Relaxed structures from a DFT study of a neutral Ga atom on Ge's site in H-covered Ge(001)-2×1

They can include metastable forms and reference structures, such as a clean host or a free molecule. Learned potentials proposed many of the starting structures, and made any amorphous part.

A slab (GaGe111H24), relaxed in r2SCAN+rVV10 with the first 32 atoms held:
136
Lattice="11.3144 0 0 0 11.3144 0 0 0 32.5" pbc="T T F"
H 3.415 0.586 6
H 9.072 0.586 6
H 5.071 2.242 6
H 10.728 2.242 6
H 0.586 3.415 6
H 6.244 3.415 6
H 2.242 5.071 6
H 7.899 5.071 6
H 3.415 6.244 6
H 9.072 6.244 6
H 5.071 7.899 6
H 10.728 7.899 6
H 0.586 9.072 6
H 6.244 9.072 6
H 2.242 10.728 6
H 7.899 10.728 6
Ge 4.243 1.414 7
Ge 9.9 1.414 7
Ge 1.414 4.243 7
Ge 7.072 4.243 7
Ge 4.243 7.072 7
Ge 9.9 7.072 7
Ge 1.414 9.9 7
Ge 7.072 9.9 7
Ge 0 0 8.414
Ge 5.657 0 8.414
Ge 2.829 2.829 8.414
Ge 8.486 2.829 8.414
Ge 0 5.657 8.414
Ge 5.657 5.657 8.414
Ge 2.829 8.486 8.414
Ge 8.486 8.486 8.414
Ge 1.414 1.414 9.817
Ge 7.072 1.414 9.824
Ge 4.243 4.243 9.824
Ge 9.9 4.243 9.817
Ge 1.415 7.071 9.824
Ge 7.072 7.071 9.817
Ge 4.243 9.9 9.817
Ge 9.9 9.9 9.824
Ge 2.829 0 11.228
Ge 8.486 0 11.241
Ge 0 2.829 11.228
Ge 5.658 2.829 11.242
Ge 2.829 5.657 11.242
Ge 8.486 5.657 11.229
Ge 0 8.485 11.241
Ge 5.657 8.485 11.228
Ge 4.238 1.409 12.645
Ge 9.906 1.42 12.645
Ge 1.409 4.237 12.646
Ge 7.077 4.248 12.646
Ge 4.249 7.077 12.646
Ge 9.895 7.066 12.646
Ge 1.42 9.905 12.645
Ge 7.066 9.894 12.645
Ge 0.009 0.008 14.063
Ge 2.821 2.821 14.064
Ge 8.495 2.836 14.064
Ge 11.306 5.649 14.064
Ge 5.665 5.664 14.065
Ge 2.837 8.494 14.064
Ge 8.478 8.478 14.064
Ge 5.65 11.306 14.064
Ge 7.072 1.414 15.449
Ge 1.415 7.072 15.45
Ge 9.901 9.901 15.45
Ge 1.415 1.414 15.497
Ge 4.242 4.242 15.452
Ge 9.9 4.243 15.499
Ge 7.072 7.072 15.498
Ge 4.244 9.9 15.499
Ge 2.829 0.001 16.931
Ge 8.486 0 16.862
Ge 0.002 2.829 16.93
Ge 5.658 2.827 16.862
Ge 2.827 5.658 16.863
Ge 8.485 5.657 16.932
Ge 0 8.486 16.862
Ge 5.658 8.485 16.932
Ge 4.271 1.437 18.308
Ge 9.874 1.391 18.304
Ge 7.043 4.219 18.306
Ge 1.438 4.271 18.308
Ge 4.219 7.043 18.306
Ge 9.924 7.099 18.306
Ge 1.391 9.874 18.304
Ge 7.1 9.924 18.306
Ge 5.693 0.029 19.733
Ge 8.452 2.798 19.732
Ge 2.87 2.869 19.727
Ge 5.622 5.622 19.738
Ge 0.029 5.693 19.733
Ge 2.798 8.452 19.732
Ge 8.517 8.516 19.734
Ge 11.277 11.277 19.727
Ge 1.416 1.416 21.018
Ge 9.884 4.257 21.045
Ge 7.07 7.07 21.046
Ge 4.257 9.884 21.044
Ge 7.073 1.415 21.234
Ge 1.415 7.072 21.234
Ge 9.899 9.899 21.238
Ge 4.244 4.243 21.25
Ge 2.832 0.001 22.393
Ge 0.001 2.832 22.393
Ge 8.46 5.652 22.445
Ge 5.652 8.46 22.445
Ge 5.686 2.844 22.718
Ge 2.845 5.686 22.717
Ge 11.308 8.475 22.705
Ge 8.475 11.308 22.705
Ge 9.985 1.501 23.949
Ge 1.501 9.985 23.949
Ge 4.169 1.329 23.955
Ge 1.329 4.168 23.954
Ge 7.102 4.377 24.035
Ge 9.785 7.014 23.993
Ge 4.378 7.102 24.035
Ge 7.013 9.785 23.993
Ge 0.54 0.54 25.215
Ge 2.303 2.302 25.212
Ge 9.011 3.367 25.209
Ge 10.777 5.13 25.216
Ge 3.367 9.011 25.209
Ge 5.13 10.776 25.216
Ge 7.95 7.95 25.327
Ga 6.178 6.178 25.481
H 8.541 8.542 26.622
H 0.156 0.156 26.653
H 2.682 2.683 26.652
H 8.683 2.959 26.656
H 11.176 5.492 26.656
H 2.958 8.682 26.656
H 5.491 11.175 26.657
H 5.755 5.755 26.915

A slab (GaGe111H24), relaxed in r2SCAN+rVV10 with the first 32 atoms held:
136
Lattice="11.3144 0 0 0 11.3144 0 0 0 32.5" pbc="T T F"
H 3.415 0.586 6
H 9.072 0.586 6
H 5.071 2.242 6
H 10.728 2.242 6
H 0.586 3.415 6
H 6.244 3.415 6
H 2.242 5.071 6
H 7.899 5.071 6
H 3.415 6.244 6
H 9.072 6.244 6
H 5.071 7.899 6
H 10.728 7.899 6
H 0.586 9.072 6
H 6.244 9.072 6
H 2.242 10.728 6
H 7.899 10.728 6
Ge 4.243 1.414 7
Ge 9.9 1.414 7
Ge 1.414 4.243 7
Ge 7.072 4.243 7
Ge 4.243 7.072 7
Ge 9.9 7.072 7
Ge 1.414 9.9 7
Ge 7.072 9.9 7
Ge 0 0 8.414
Ge 5.657 0 8.414
Ge 2.829 2.829 8.414
Ge 8.486 2.829 8.414
Ge 0 5.657 8.414
Ge 5.657 5.657 8.414
Ge 2.829 8.486 8.414
Ge 8.486 8.486 8.414
Ge 1.414 1.415 9.817
Ge 7.071 1.414 9.824
Ge 4.243 4.243 9.824
Ge 9.9 4.243 9.817
Ge 1.414 7.071 9.824
Ge 7.072 7.071 9.817
Ge 4.243 9.9 9.817
Ge 9.9 9.9 9.824
Ge 2.828 0 11.228
Ge 8.486 0 11.242
Ge 0 2.829 11.229
Ge 5.657 2.828 11.242
Ge 2.829 5.657 11.243
Ge 8.486 5.657 11.229
Ge 0 8.485 11.242
Ge 5.658 8.486 11.229
Ge 4.237 1.408 12.646
Ge 9.906 1.42 12.646
Ge 1.409 4.237 12.646
Ge 7.077 4.248 12.646
Ge 4.249 7.077 12.646
Ge 9.895 7.066 12.647
Ge 1.42 9.905 12.645
Ge 7.066 9.894 12.646
Ge 0.008 0.008 14.065
Ge 2.821 2.82 14.066
Ge 8.494 2.837 14.065
Ge 11.306 5.649 14.066
Ge 5.666 5.665 14.066
Ge 2.837 8.494 14.065
Ge 8.478 8.478 14.067
Ge 5.649 11.306 14.065
Ge 7.07 1.415 15.45
Ge 4.244 4.242 15.45
Ge 1.413 1.414 15.5
Ge 9.9 4.243 15.501
Ge 1.415 7.072 15.451
Ge 7.072 7.071 15.501
Ge 4.243 9.899 15.5
Ge 9.9 9.901 15.451
Ge 2.829 0.001 16.933
Ge 8.484 0.001 16.862
Ge 5.659 2.83 16.865
Ge 11.312 2.828 16.935
Ge 2.83 5.655 16.862
Ge 8.487 5.658 16.937
Ge 0 8.486 16.863
Ge 5.656 8.484 16.935
Ge 4.269 1.441 18.307
Ge 9.866 1.392 18.309
Ge 7.047 4.218 18.311
Ge 1.439 4.269 18.305
Ge 4.22 7.038 18.309
Ge 9.929 7.101 18.311
Ge 1.388 9.874 18.306
Ge 7.098 9.925 18.305
Ge 5.698 0.038 19.731
Ge 8.45 2.799 19.746
Ge 2.866 2.869 19.73
Ge 5.627 5.622 19.746
Ge 0.035 5.689 19.735
Ge 2.794 8.446 19.729
Ge 8.517 8.521 19.735
Ge 11.274 11.28 19.729
Ge 1.408 1.419 21.024
Ge 9.885 4.269 21.048
Ge 7.097 7.056 21.048
Ge 4.247 9.894 21.025
Ge 7.049 1.432 21.249
Ge 4.261 4.22 21.249
Ge 1.417 7.069 21.243
Ge 9.897 9.903 21.243
Ge 11.312 2.84 22.402
Ge 5.669 8.484 22.402
Ge 2.811 11.297 22.39
Ge 8.436 5.607 22.468
Ge 8.488 0.023 22.705
Ge 2.852 5.659 22.705
Ge 11.298 8.469 22.712
Ge 5.676 2.848 22.761
Ge 4.145 1.316 23.927
Ge 9.987 1.526 23.979
Ge 1.336 4.167 23.967
Ge 9.797 6.969 23.971
Ge 4.355 7.158 23.979
Ge 6.996 9.821 23.967
Ge 1.488 9.974 23.955
Ga 7.129 4.301 24.088
Ge 0.534 0.531 25.215
Ge 2.301 2.286 25.211
Ge 10.795 5.121 25.249
Ge 7.95 7.966 25.249
Ge 3.359 9.02 25.215
Ge 5.115 10.787 25.211
Ge 9.03 3.358 25.307
Ge 6.187 6.202 25.307
H 2.697 2.659 26.65
H 0.156 0.143 26.655
H 11.242 5.549 26.658
H 8.378 8.413 26.658
H 2.971 8.642 26.654
H 5.487 11.182 26.65
H 8.886 2.891 26.768
H 5.72 6.058 26.768

A slab (GaGe111H24), relaxed in r2SCAN+rVV10 with the first 32 atoms held:
136
Lattice="11.3144 0 0 0 11.3144 0 0 0 32.5" pbc="T T F"
H 3.415 0.586 6
H 9.072 0.586 6
H 5.071 2.242 6
H 10.728 2.242 6
H 0.586 3.415 6
H 6.244 3.415 6
H 2.242 5.071 6
H 7.899 5.071 6
H 3.415 6.244 6
H 9.072 6.244 6
H 5.071 7.899 6
H 10.728 7.899 6
H 0.586 9.072 6
H 6.244 9.072 6
H 2.242 10.728 6
H 7.899 10.728 6
Ge 4.243 1.414 7
Ge 9.9 1.414 7
Ge 1.414 4.243 7
Ge 7.072 4.243 7
Ge 4.243 7.072 7
Ge 9.9 7.072 7
Ge 1.414 9.9 7
Ge 7.072 9.9 7
Ge 0 0 8.414
Ge 5.657 0 8.414
Ge 2.829 2.829 8.414
Ge 8.486 2.829 8.414
Ge 0 5.657 8.414
Ge 5.657 5.657 8.414
Ge 2.829 8.486 8.414
Ge 8.486 8.486 8.414
Ge 1.414 1.414 9.818
Ge 7.072 1.414 9.824
Ge 4.243 4.243 9.824
Ge 9.9 4.243 9.817
Ge 1.415 7.071 9.824
Ge 7.072 7.071 9.817
Ge 4.243 9.9 9.817
Ge 9.9 9.9 9.824
Ge 2.829 0 11.229
Ge 8.486 0 11.242
Ge 0 2.829 11.23
Ge 5.657 2.829 11.24
Ge 2.829 5.657 11.242
Ge 8.486 5.657 11.23
Ge 0 8.485 11.24
Ge 5.657 8.485 11.23
Ge 4.239 1.41 12.645
Ge 9.905 1.42 12.647
Ge 1.41 4.237 12.647
Ge 7.076 4.247 12.645
Ge 4.249 7.076 12.647
Ge 9.895 7.067 12.645
Ge 1.419 9.905 12.644
Ge 7.066 9.895 12.647
Ge 0.008 0.007 14.065
Ge 2.823 2.821 14.066
Ge 8.492 2.836 14.066
Ge 5.665 5.663 14.066
Ge 11.306 5.65 14.066
Ge 2.836 8.494 14.065
Ge 8.479 8.478 14.066
Ge 5.65 11.308 14.066
Ge 1.417 1.413 15.496
Ge 7.071 1.414 15.455
Ge 4.243 4.242 15.455
Ge 9.898 4.244 15.497
Ge 1.414 7.072 15.452
Ge 7.073 7.069 15.497
Ge 4.242 9.902 15.497
Ge 9.901 9.9 15.452
Ge 2.83 0.001 16.935
Ge 0 2.828 16.925
Ge 5.657 2.828 16.871
Ge 2.828 5.658 16.869
Ge 8.485 5.656 16.935
Ge 0 8.486 16.869
Ge 5.657 8.486 16.925
Ge 8.487 11.313 16.869
Ge 4.267 1.438 18.314
Ge 9.88 1.393 18.304
Ge 7.048 4.219 18.314
Ge 1.434 4.264 18.304
Ge 4.222 7.052 18.304
Ge 9.925 7.096 18.311
Ge 1.389 9.875 18.311
Ge 7.093 9.92 18.304
Ge 5.706 0.038 19.736
Ge 8.448 2.78 19.736
Ge 2.867 2.877 19.736
Ge 5.609 5.619 19.736
Ge 0.032 5.686 19.738
Ge 2.8 8.454 19.737
Ge 8.515 8.518 19.738
Ge 11.282 11.285 19.737
Ge 1.425 1.414 21.042
Ge 9.889 4.243 21.042
Ge 7.072 7.06 21.042
Ge 4.242 9.912 21.042
Ge 7.043 1.443 21.244
Ge 4.272 4.214 21.244
Ge 1.419 7.067 21.24
Ge 9.895 9.905 21.24
Ge 2.837 0.008 22.44
Ge 0 2.828 22.41
Ge 8.477 5.649 22.44
Ge 5.657 8.486 22.41
Ge 8.466 0.02 22.687
Ge 2.849 5.637 22.687
Ge 0 8.486 22.698
Ga 5.657 2.828 22.752
Ge 4.17 1.341 23.999
Ge 9.966 1.512 23.972
Ge 1.348 4.145 23.972
Ge 7.144 4.316 23.999
Ge 9.824 6.996 23.971
Ge 4.341 7.138 23.972
Ge 6.973 9.834 23.972
Ge 1.49 9.976 23.971
Ge 0.499 0.516 25.234
Ge 2.276 2.257 25.249
Ge 9.039 3.4 25.249
Ge 10.816 5.141 25.233
Ge 6.229 6.21 25.249
Ge 7.97 7.987 25.234
Ge 3.345 8.985 25.234
Ge 5.086 10.761 25.249
H 0.1 0.117 26.664
H 2.615 2.66 26.695
H 8.7 2.998 26.695
H 11.215 5.541 26.664
H 5.826 5.871 26.695
H 8.37 8.386 26.664
H 2.944 8.585 26.664
H 5.488 11.101 26.695

A slab (GaGe111H24), relaxed in r2SCAN+rVV10 with the first 32 atoms held:
136
Lattice="11.3144 0 0 0 11.3144 0 0 0 32.5" pbc="T T F"
H 3.415 0.586 6
H 9.072 0.586 6
H 5.071 2.242 6
H 10.728 2.242 6
H 0.586 3.415 6
H 6.244 3.415 6
H 2.242 5.071 6
H 7.899 5.071 6
H 3.415 6.244 6
H 9.072 6.244 6
H 5.071 7.899 6
H 10.728 7.899 6
H 0.586 9.072 6
H 6.244 9.072 6
H 2.242 10.728 6
H 7.899 10.728 6
Ge 4.243 1.414 7
Ge 9.9 1.414 7
Ge 1.414 4.243 7
Ge 7.072 4.243 7
Ge 4.243 7.072 7
Ge 9.9 7.072 7
Ge 1.414 9.9 7
Ge 7.072 9.9 7
Ge 0 0 8.414
Ge 5.657 0 8.414
Ge 2.829 2.829 8.414
Ge 8.486 2.829 8.414
Ge 0 5.657 8.414
Ge 5.657 5.657 8.414
Ge 2.829 8.486 8.414
Ge 8.486 8.486 8.414
Ge 1.414 1.415 9.817
Ge 7.072 1.414 9.825
Ge 4.243 4.243 9.825
Ge 9.9 4.243 9.816
Ge 1.414 7.071 9.825
Ge 7.071 7.072 9.816
Ge 4.243 9.9 9.816
Ge 9.9 9.9 9.825
Ge 2.829 0 11.227
Ge 8.486 0 11.244
Ge 0.001 2.829 11.229
Ge 5.658 2.829 11.243
Ge 2.829 5.657 11.244
Ge 8.486 5.657 11.226
Ge -0.001 8.485 11.243
Ge 5.657 8.486 11.229
Ge 4.237 1.408 12.644
Ge 9.907 1.421 12.647
Ge 1.408 4.237 12.647
Ge 7.079 4.25 12.645
Ge 4.25 7.077 12.647
Ge 9.893 7.064 12.645
Ge 1.421 9.906 12.644
Ge 7.066 9.893 12.647
Ge 0.01 0.007 14.066
Ge 2.822 2.819 14.066
Ge 8.495 2.839 14.066
Ge 11.303 5.648 14.067
Ge 5.669 5.666 14.066
Ge 2.836 8.495 14.066
Ge 8.477 8.475 14.067
Ge 5.648 11.306 14.066
Ge 7.07 1.417 15.448
Ge 4.247 4.241 15.448
Ge 1.411 7.073 15.448
Ge 9.902 9.897 15.448
Ge 1.415 1.414 15.501
Ge 9.9 4.243 15.506
Ge 7.072 7.071 15.506
Ge 4.243 9.9 15.501
Ge 2.829 0 16.939
Ge 8.486 0 16.853
Ge 0.002 2.826 16.941
Ge 5.66 2.831 16.866
Ge 2.829 5.657 16.853
Ge 8.486 5.657 16.945
Ge 5.656 8.488 16.942
Ge 11.312 8.483 16.866
Ge 4.271 1.442 18.309
Ge 9.87 1.38 18.303
Ge 7.044 4.215 18.319
Ge 1.449 4.272 18.303
Ge 4.208 7.042 18.304
Ge 9.928 7.099 18.319
Ge 1.386 9.872 18.309
Ge 7.101 9.935 18.304
Ge 5.698 0.041 19.739
Ge 8.467 2.794 19.738
Ge 2.869 2.869 19.739
Ge 5.623 5.638 19.738
Ge 0.034 5.676 19.738
Ge 2.788 8.445 19.739
Ge 8.505 8.52 19.738
Ge 11.273 11.274 19.739
Ge 1.414 1.415 21.028
Ge 9.884 4.259 21.043
Ge 7.088 7.055 21.042
Ge 4.243 9.9 21.028
Ge 7.072 1.427 21.253
Ge 4.256 4.243 21.253
Ge 1.401 7.071 21.253
Ge 9.9 9.887 21.253
Ge 2.828 0 22.405
Ge 11.307 2.835 22.396
Ga 8.486 5.656 22.434
Ge 5.664 8.479 22.396
Ge 8.486 0 22.705
Ge 5.665 2.837 22.74
Ge 2.828 5.657 22.705
Ge 11.306 8.477 22.74
Ge 4.154 1.324 23.965
Ge 9.981 1.512 23.971
Ge 1.316 4.161 23.971
Ge 7.166 4.337 23.983
Ge 9.805 6.976 23.983
Ge 4.341 7.153 23.971
Ge 6.99 9.801 23.971
Ge 1.503 9.989 23.965
Ge 0.531 0.535 25.225
Ge 2.293 2.297 25.225
Ge 3.364 9.016 25.224
Ge 5.126 10.778 25.225
Ge 9.01 3.36 25.26
Ge 10.782 5.132 25.26
Ge 6.189 6.182 25.26
Ge 7.961 7.953 25.26
H 0.152 0.148 26.664
H 2.68 2.676 26.664
H 8.694 2.928 26.704
H 11.214 5.448 26.703
H 5.757 5.866 26.704
H 8.276 8.385 26.704
H 2.976 8.637 26.663
H 5.505 11.165 26.664

A slab (GaGe111H24), relaxed in r2SCAN+rVV10 with the first 32 atoms held:
136
Lattice="11.3144 0 0 0 11.3144 0 0 0 32.5" pbc="T T F"
H 3.415 0.586 6
H 9.072 0.586 6
H 5.071 2.242 6
H 10.728 2.242 6
H 0.586 3.415 6
H 6.244 3.415 6
H 2.242 5.071 6
H 7.899 5.071 6
H 3.415 6.244 6
H 9.072 6.244 6
H 5.071 7.899 6
H 10.728 7.899 6
H 0.586 9.072 6
H 6.244 9.072 6
H 2.242 10.728 6
H 7.899 10.728 6
Ge 4.243 1.414 7
Ge 9.9 1.414 7
Ge 1.414 4.243 7
Ge 7.072 4.243 7
Ge 4.243 7.072 7
Ge 9.9 7.072 7
Ge 1.414 9.9 7
Ge 7.072 9.9 7
Ge 0 0 8.414
Ge 5.657 0 8.414
Ge 2.829 2.829 8.414
Ge 8.486 2.829 8.414
Ge 0 5.657 8.414
Ge 5.657 5.657 8.414
Ge 2.829 8.486 8.414
Ge 8.486 8.486 8.414
Ge 1.414 1.414 9.818
Ge 7.071 1.415 9.824
Ge 4.243 4.243 9.822
Ge 9.9 4.243 9.818
Ge 1.415 7.071 9.824
Ge 7.072 7.072 9.817
Ge 4.243 9.9 9.818
Ge 9.9 9.9 9.823
Ge 2.829 0 11.23
Ge 8.486 0 11.242
Ge 0 2.829 11.231
Ge 5.656 2.83 11.241
Ge 2.83 5.656 11.241
Ge 8.486 5.657 11.231
Ge 0 8.486 11.242
Ge 5.657 8.485 11.23
Ge 4.237 1.412 12.645
Ge 9.905 1.419 12.646
Ge 1.412 4.237 12.646
Ge 7.074 4.249 12.646
Ge 4.249 7.074 12.646
Ge 9.896 7.067 12.647
Ge 1.419 9.904 12.646
Ge 7.067 9.895 12.646
Ge 0.008 0.007 14.067
Ge 2.821 2.821 14.071
Ge 8.489 2.836 14.065
Ge 11.311 5.65 14.065
Ge 5.665 5.665 14.071
Ge 2.836 8.489 14.065
Ge 8.478 8.478 14.068
Ge 5.65 11.31 14.064
Ge 1.413 1.412 15.502
Ge 7.068 1.417 15.456
Ge 4.243 4.243 15.459
Ge 9.9 4.243 15.489
Ge 1.418 7.068 15.456
Ge 7.074 7.074 15.503
Ge 4.243 9.9 15.489
Ge 9.9 9.9 15.454
Ge 8.484 0.001 16.869
Ge 5.656 2.829 16.878
Ge 11.308 2.832 16.929
Ge 2.83 5.656 16.878
Ge 8.493 5.653 16.929
Ge 0.001 8.485 16.869
Ge 5.653 8.493 16.929
Ge 2.833 11.307 16.929
Ge 4.247 1.442 18.308
Ge 9.872 1.391 18.31
Ge 1.442 4.247 18.308
Ge 7.043 4.238 18.308
Ge 4.238 7.043 18.308
Ge 9.928 7.094 18.311
Ge 1.391 9.872 18.311
Ge 7.095 9.928 18.311
Ge 5.688 0.044 19.734
Ge 8.441 2.798 19.733
Ge 0.044 5.688 19.734
Ge 2.798 8.441 19.734
Ge 8.521 8.521 19.739
Ge 11.279 11.279 19.739
Ge 2.878 2.878 19.75
Ge 5.608 5.608 19.75
Ge 1.419 1.419 21.02
Ge 9.9 4.243 21.035
Ge 7.066 7.067 21.02
Ge 4.243 9.9 21.036
Ga 4.243 4.243 21.239
Ge 9.9 9.9 21.239
Ge 7.061 1.425 21.254
Ge 1.425 7.061 21.254
Ge 2.834 0.009 22.412
Ge 0.009 2.834 22.412
Ge 8.476 5.652 22.412
Ge 5.652 8.476 22.412
Ge 8.484 0.002 22.703
Ge 5.637 2.848 22.703
Ge 2.848 5.637 22.703
Ge 0.002 8.484 22.703
Ge 4.177 1.331 23.982
Ge 9.985 1.506 23.972
Ge 1.331 4.177 23.981
Ge 7.155 4.309 23.982
Ge 9.815 6.98 23.972
Ge 4.309 7.155 23.982
Ge 6.98 9.815 23.972
Ge 1.506 9.985 23.973
Ge 0.534 0.535 25.231
Ge 2.298 2.297 25.231
Ge 6.188 6.188 25.231
Ge 7.951 7.951 25.231
Ge 9.021 3.364 25.252
Ge 10.78 5.122 25.252
Ge 3.364 9.021 25.252
Ge 5.122 10.779 25.252
H 0.15 0.151 26.671
H 2.669 2.669 26.677
H 8.644 2.965 26.689
H 11.157 5.522 26.688
H 5.817 5.817 26.677
H 8.336 8.336 26.671
H 2.964 8.643 26.689
H 5.521 11.157 26.689

A slab (GaGe111H24), relaxed in r2SCAN+rVV10 with the first 32 atoms held:
136
Lattice="11.3144 0 0 0 11.3144 0 0 0 32.5" pbc="T T F"
H 3.415 0.586 6
H 9.072 0.586 6
H 5.071 2.242 6
H 10.728 2.242 6
H 0.586 3.415 6
H 6.244 3.415 6
H 2.242 5.071 6
H 7.899 5.071 6
H 3.415 6.244 6
H 9.072 6.244 6
H 5.071 7.899 6
H 10.728 7.899 6
H 0.586 9.072 6
H 6.244 9.072 6
H 2.242 10.728 6
H 7.899 10.728 6
Ge 4.243 1.414 7
Ge 9.9 1.414 7
Ge 1.414 4.243 7
Ge 7.072 4.243 7
Ge 4.243 7.072 7
Ge 9.9 7.072 7
Ge 1.414 9.9 7
Ge 7.072 9.9 7
Ge 0 0 8.414
Ge 5.657 0 8.414
Ge 2.829 2.829 8.414
Ge 8.486 2.829 8.414
Ge 0 5.657 8.414
Ge 5.657 5.657 8.414
Ge 2.829 8.486 8.414
Ge 8.486 8.486 8.414
Ge 1.414 1.414 9.816
Ge 7.072 1.414 9.825
Ge 4.243 4.243 9.825
Ge 9.9 4.243 9.817
Ge 1.414 7.071 9.825
Ge 7.072 7.071 9.814
Ge 4.244 9.899 9.817
Ge 9.901 9.9 9.825
Ge 2.829 0 11.228
Ge 8.486 0 11.244
Ge 0 2.829 11.228
Ge 5.657 2.829 11.244
Ge 2.829 5.657 11.244
Ge 8.484 5.659 11.227
Ge 0 8.486 11.244
Ge 5.659 8.484 11.227
Ge 4.237 1.407 12.646
Ge 9.907 1.421 12.646
Ge 1.407 4.236 12.647
Ge 7.077 4.252 12.646
Ge 4.252 7.077 12.646
Ge 9.891 7.066 12.646
Ge 1.422 9.906 12.646
Ge 7.067 9.891 12.645
Ge 0.009 0.008 14.067
Ge 2.821 2.82 14.067
Ge 8.495 2.841 14.064
Ge 11.301 5.648 14.065
Ge 5.666 5.666 14.071
Ge 2.842 8.495 14.065
Ge 8.477 8.477 14.071
Ge 5.648 11.301 14.064
Ge 7.072 1.414 15.439
Ge 1.415 7.072 15.439
Ge 1.415 1.414 15.503
Ge 4.241 4.241 15.454
Ge 9.896 4.247 15.506
Ge 7.072 7.072 15.509
Ge 4.248 9.896 15.506
Ge 9.902 9.902 15.454
Ge 8.481 0.006 16.858
Ge 5.662 2.822 16.858
Ge 11.313 2.83 16.939
Ge 2.822 5.662 16.858
Ge 0.007 8.481 16.858
Ge 2.83 11.313 16.939
Ge 8.484 5.659 16.952
Ge 5.659 8.484 16.952
Ge 4.273 1.439 18.309
Ge 9.87 1.389 18.309
Ge 7.024 4.218 18.31
Ge 1.44 4.273 18.309
Ge 4.218 7.024 18.311
Ge 9.925 7.119 18.31
Ge 1.389 9.87 18.309
Ge 7.119 9.925 18.311
Ge 5.696 0.027 19.734
Ge 8.447 2.802 19.734
Ge 2.864 2.864 19.737
Ge 0.027 5.696 19.734
Ge 2.802 8.447 19.734
Ge 11.279 11.279 19.736
Ge 5.636 5.636 19.753
Ge 8.507 8.507 19.753
Ge 1.414 1.414 21.024
Ge 9.893 4.25 21.046
Ga 7.072 7.071 21.028
Ge 4.25 9.893 21.045
Ge 7.072 1.414 21.244
Ge 4.246 4.246 21.23
Ge 1.414 7.072 21.244
Ge 9.897 9.897 21.229
Ge 2.828 0.001 22.405
Ge 0.001 2.827 22.405
Ge 8.473 5.67 22.408
Ge 5.67 8.473 22.407
Ge 5.66 2.836 22.705
Ge 2.836 5.66 22.705
Ge 11.307 8.483 22.705
Ge 8.482 11.307 22.705
Ge 4.161 1.328 23.969
Ge 9.982 1.5 23.969
Ge 1.328 4.16 23.969
Ge 7.176 4.325 23.981
Ge 9.817 6.967 23.98
Ge 4.326 7.176 23.98
Ge 6.967 9.817 23.98
Ge 1.5 9.983 23.97
Ge 0.532 0.533 25.226
Ge 2.296 2.296 25.226
Ge 6.189 6.189 25.233
Ge 7.954 7.954 25.233
Ge 9.026 3.353 25.256
Ge 10.791 5.117 25.256
Ge 3.353 9.026 25.256
Ge 5.117 10.79 25.256
H 0.153 0.153 26.668
H 2.676 2.676 26.667
H 8.671 2.946 26.697
H 11.197 5.473 26.697
H 5.812 5.813 26.677
H 8.33 8.331 26.677
H 2.946 8.67 26.697
H 5.473 11.196 26.697
